Relaxed structures from a DFT study of an adlayer of atomic N on Ir(211)

They can include metastable forms and reference structures, such as a clean host or a free molecule. Learned potentials proposed many of the starting structures, and made any amorphous part.

A slab (Ir72N19), relaxed in rev-vdW-DF2 with the first 36 atoms held:
91
Lattice="10.5678 0 0 -2.1136 10.3543 0 0 0 25" pbc="T T F"
Ir 9.511 0.863 6
Ir 7.397 2.589 6
Ir 5.284 4.314 6
Ir 3.17 6.04 6
Ir 1.057 7.766 6
Ir -1.057 9.492 6
Ir 3.523 0 6.788
Ir 1.409 1.726 6.788
Ir -0.705 3.451 6.788
Ir 7.75 5.177 6.788
Ir 5.636 6.903 6.788
Ir 3.523 8.629 6.788
Ir 5.988 0.863 7.575
Ir 3.875 2.589 7.575
Ir 1.761 4.314 7.575
Ir -0.352 6.04 7.575
Ir 8.102 7.766 7.575
Ir 5.988 9.492 7.575
Ir 0 0 8.363
Ir 8.454 1.726 8.363
Ir 6.341 3.451 8.363
Ir 4.227 5.177 8.363
Ir 2.114 6.903 8.363
Ir 0 8.629 8.363
Ir 2.466 0.863 9.151
Ir 0.352 2.589 9.151
Ir 8.806 4.314 9.151
Ir 6.693 6.04 9.151
Ir 4.579 7.766 9.151
Ir 2.466 9.492 9.151
Ir 7.045 0 9.938
Ir 4.932 1.726 9.938
Ir 2.818 3.451 9.938
Ir 0.705 5.177 9.938
Ir -1.409 6.903 9.938
Ir 7.045 8.629 9.938
Ir 9.522 0.852 10.682
Ir 7.392 2.588 10.673
Ir 5.299 4.308 10.672
Ir 3.167 6.044 10.67
Ir 1.048 7.772 10.668
Ir -1.075 9.47 10.759
Ir 3.525 8.638 11.445
Ir 1.386 1.688 11.484
Ir -0.689 3.459 11.457
Ir 7.76 5.185 11.503
Ir 5.637 6.919 11.48
Ir 1.39 10.351 11.457
Ir 5.986 0.854 12.309
Ir 3.919 2.633 12.286
Ir 1.806 4.355 12.299
Ir -0.403 5.986 12.313
Ir 8.061 7.732 12.321
Ir 5.962 9.476 12.304
Ir 8.456 1.712 12.939
Ir 6.364 3.436 13.005
Ir 4.228 5.184 12.997
Ir 2.167 6.915 13.042
Ir -0.072 8.614 13.133
Ir 10.53 0.007 13.201
N 0.369 6.808 13.926
Ir 2.509 0.844 14.021
Ir 0.416 2.641 13.975
Ir 2.46 9.478 13.966
Ir 8.864 4.378 14.096
Ir 4.567 7.796 14.06
N 3.826 2.34 14.214
N 1.582 4.237 14.248
Ir 6.638 5.971 14.19
N 5.842 0.578 14.335
N 9.192 2.511 14.598
N 4.712 5.894 14.711
N 6.924 4.049 14.78
N 2.727 7.709 14.827
N 0.629 9.47 14.806
Ir 7.369 8.42 15.009
N 7.589 10.353 14.966
Ir 7.765 0.427 15.062
N 1.688 2.049 15.369
Ir 5.716 2.411 15.38
N 5.461 8.881 15.44
Ir 2.948 3.617 15.686
Ir 1.018 5.873 15.75
N -0.733 4.896 15.772
Ir 8.845 6.519 15.941
N 6.906 6.66 16.036
N 8.698 8.4 16.313
N 7.099 1.546 16.357
N 4.445 2.968 16.543
N 2.275 5.013 16.738
N 0.052 7.005 16.776

A slab (Ir72N21), relaxed in rev-vdW-DF2 with the first 36 atoms held:
93
Lattice="10.5678 0 0 -2.1136 10.3543 0 0 0 25" pbc="T T F"
Ir 9.511 0.863 6
Ir 7.397 2.589 6
Ir 5.284 4.314 6
Ir 3.17 6.04 6
Ir 1.057 7.766 6
Ir -1.057 9.492 6
Ir 3.523 0 6.788
Ir 1.409 1.726 6.788
Ir -0.705 3.451 6.788
Ir 7.75 5.177 6.788
Ir 5.636 6.903 6.788
Ir 3.523 8.629 6.788
Ir 5.988 0.863 7.575
Ir 3.875 2.589 7.575
Ir 1.761 4.314 7.575
Ir -0.352 6.04 7.575
Ir 8.102 7.766 7.575
Ir 5.988 9.492 7.575
Ir 0 0 8.363
Ir 8.454 1.726 8.363
Ir 6.341 3.451 8.363
Ir 4.227 5.177 8.363
Ir 2.114 6.903 8.363
Ir 0 8.629 8.363
Ir 2.466 0.863 9.151
Ir 0.352 2.589 9.151
Ir 8.806 4.314 9.151
Ir 6.693 6.04 9.151
Ir 4.579 7.766 9.151
Ir 2.466 9.492 9.151
Ir 7.045 0 9.938
Ir 4.932 1.726 9.938
Ir 2.818 3.451 9.938
Ir 0.705 5.177 9.938
Ir -1.409 6.903 9.938
Ir 7.045 8.629 9.938
Ir 9.51 0.843 10.713
Ir 7.398 2.574 10.71
Ir 5.302 4.296 10.697
Ir 3.172 6.037 10.729
Ir 1.058 7.755 10.694
Ir -1.059 9.498 10.746
Ir 5.638 6.866 11.418
Ir 3.482 8.63 11.447
Ir 1.394 1.708 11.503
Ir -0.701 3.455 11.471
Ir 7.766 5.177 11.51
Ir 1.403 10.343 11.46
Ir 8.063 7.743 12.249
Ir 5.926 9.397 12.211
Ir 3.945 2.629 12.287
Ir 1.813 4.388 12.325
Ir -0.385 6.008 12.284
Ir 5.939 0.796 12.379
Ir 8.429 1.65 13.024
Ir 6.389 3.462 13.015
Ir 4.36 5.231 13.018
Ir 0.009 8.607 13.063
Ir 2.353 7.04 13.217
Ir 8.372 10.318 13.187
Ir 8.757 4.476 13.93
N 0.467 6.836 13.873
Ir 2.325 0.805 14.009
Ir 0.375 2.708 13.983
N 5.635 8.558 13.954
N 3.625 2.233 14.127
N 5.815 0.337 14.322
N 1.619 4.241 14.284
N 9.125 2.657 14.533
N 0.881 9.506 14.536
Ir 7.275 7.776 14.765
N 7.469 9.889 14.816
N 6.275 3.24 14.881
Ir 4.566 7.153 14.913
N 4.4 5.075 15.003
Ir 7.717 0.058 15.058
Ir 6.389 5.159 15.342
N 2.532 7.112 15.301
Ir 2.678 9.115 15.314
N 1.625 2.007 15.402
N -0.815 5.059 15.475
Ir 3.077 3.504 15.675
Ir 1.01 5.793 15.725
N 8.847 8.015 15.703
Ir 5.566 1.709 15.959
N 4.508 8.743 16.045
N 4.534 0.145 16.474
N 7.358 1.097 16.531
Ir 8.815 6.364 16.549
N 2.087 4.687 16.71
N 4.412 2.817 16.816
N 7.185 5.4 16.96
N -0.043 6.446 17.256

A slab (Ir72N21), relaxed in rev-vdW-DF2 with the first 36 atoms held:
93
Lattice="10.5678 0 0 -2.1136 10.3543 0 0 0 25" pbc="T T F"
Ir 9.511 0.863 6
Ir 7.397 2.589 6
Ir 5.284 4.314 6
Ir 3.17 6.04 6
Ir 1.057 7.766 6
Ir -1.057 9.492 6
Ir 3.523 0 6.788
Ir 1.409 1.726 6.788
Ir -0.705 3.451 6.788
Ir 7.75 5.177 6.788
Ir 5.636 6.903 6.788
Ir 3.523 8.629 6.788
Ir 5.988 0.863 7.575
Ir 3.875 2.589 7.575
Ir 1.761 4.314 7.575
Ir -0.352 6.04 7.575
Ir 8.102 7.766 7.575
Ir 5.988 9.492 7.575
Ir 0 0 8.363
Ir 8.454 1.726 8.363
Ir 6.341 3.451 8.363
Ir 4.227 5.177 8.363
Ir 2.114 6.903 8.363
Ir 0 8.629 8.363
Ir 2.466 0.863 9.151
Ir 0.352 2.589 9.151
Ir 8.806 4.314 9.151
Ir 6.693 6.04 9.151
Ir 4.579 7.766 9.151
Ir 2.466 9.492 9.151
Ir 7.045 0 9.938
Ir 4.932 1.726 9.938
Ir 2.818 3.451 9.938
Ir 0.705 5.177 9.938
Ir -1.409 6.903 9.938
Ir 7.045 8.629 9.938
Ir 9.507 0.863 10.693
Ir 7.396 2.587 10.701
Ir 5.281 4.296 10.697
Ir 3.163 6.046 10.693
Ir 1.056 7.777 10.71
Ir -1.067 9.483 10.763
Ir 5.618 6.886 11.435
Ir 3.5 8.645 11.437
Ir 1.402 1.718 11.465
Ir -0.703 3.448 11.466
Ir 7.756 5.174 11.496
Ir 1.409 10.345 11.46
Ir 5.978 9.447 12.183
Ir 3.934 2.631 12.35
Ir -0.399 5.985 12.251
Ir 8.069 7.72 12.264
Ir 5.982 0.788 12.357
Ir 1.831 4.393 12.353
Ir 8.421 1.666 13.03
Ir 4.302 5.242 13.021
Ir 10.518 0.065 13.129
Ir 6.331 3.385 13.079
Ir 2.337 7.042 13.104
Ir -0.055 8.618 13.243
N 0.513 6.764 13.787
Ir 2.456 0.892 13.887
Ir 0.404 2.727 13.951
Ir 8.801 4.402 13.961
N 5.733 8.839 14.015
Ir 6.642 5.973 14.245
N 5.945 0.429 14.31
N 3.835 2.32 14.296
N 1.634 4.287 14.346
N 1.136 9.662 14.44
N 9.202 2.593 14.582
N 6.957 4.092 14.764
Ir 4.429 7.497 14.75
Ir 7.571 8.426 14.836
N 4.746 5.604 14.874
N 9.749 0.029 14.956
N -1.049 8.455 15.044
N 2.502 7.281 15.15
Ir 7.817 0.114 15.285
N 1.625 1.974 15.297
N -0.891 5.141 15.535
Ir 2.729 9.412 15.495
Ir 5.513 2.102 15.576
Ir 0.985 5.85 15.592
Ir 2.897 3.461 15.928
N 7.258 6.861 16.003
N 4.546 8.912 16.14
N 7.232 1.62 16.15
Ir -1.306 6.94 16.156
N 4.583 0.631 16.387
N 4.533 3.334 16.658
N 2.062 4.807 16.754
N 0.083 6.768 17.271
